Relaxed crystal structures

SrCaYRuO6 (P21), relaxed in r2SCAN:
{"group": "P2_1", "cell": {"a": 5.648, "b": 5.796, "c": 8.075, "beta": 89.61}, "sites": [["Sr", "2a", 0.7369, 0.04, -0.0003], ["Ca", "2a", 0.7606, 0.9431, 0.4991], ["Y", "2a", 0.2468, -0.0055, 0.7457], ["Ru", "2a", 0.7454, 0.4966, 0.7441], ["O", "2a", 0.8283, 0.4741, 0.9808], ["O", "2a", 0.6461, 0.5357, 0.5155], ["O", "2a", 0.4689, 0.3051, 0.787], ["O", "2a", 0.0265, 0.6847, 0.6953], ["O", "2a", 0.5611, 0.7737, 0.7934], ["O", "2a", 0.9323, 0.2172, 0.6919]]}

Ba4Y2Fe2O11 (Pmc21), relaxed in HSE06:
{"group": "Pmc2_1", "cell": {"a": 8.079, "b": 12.127, "c": 6.051}, "sites": [["Ba", "4c", 0.2265, 0.1059, 0], ["Ba", "4c", 0.238, 0.3684, 0.4731], ["Y", "2a", 0, 0.3743, 0.9738], ["Y", "2b", 0.5, 0.1253, 0.5029], ["Fe", "2a", 0, 0.14, 0.4848], ["Fe", "2b", 0.5, 0.3394, 0.9759], ["O", "2a", 0, 0.0228, 0.301], ["O", "2a", 0, 0.2361, 0.7288], ["O", "2a", 0, 0.2548, 0.2499], ["O", "2a", 0, 0.4861, 0.695], ["O", "2b", 0.5, 0.0197, 0.7917], ["O", "2b", 0.5, 0.2535, 0.2147], ["O", "2b", 0.5, 0.2919, 0.699], ["O", "4c", 0.2264, 0.1298, 0.5096], ["O", "4c", 0.2949, 0.3925, 0.9908]]}
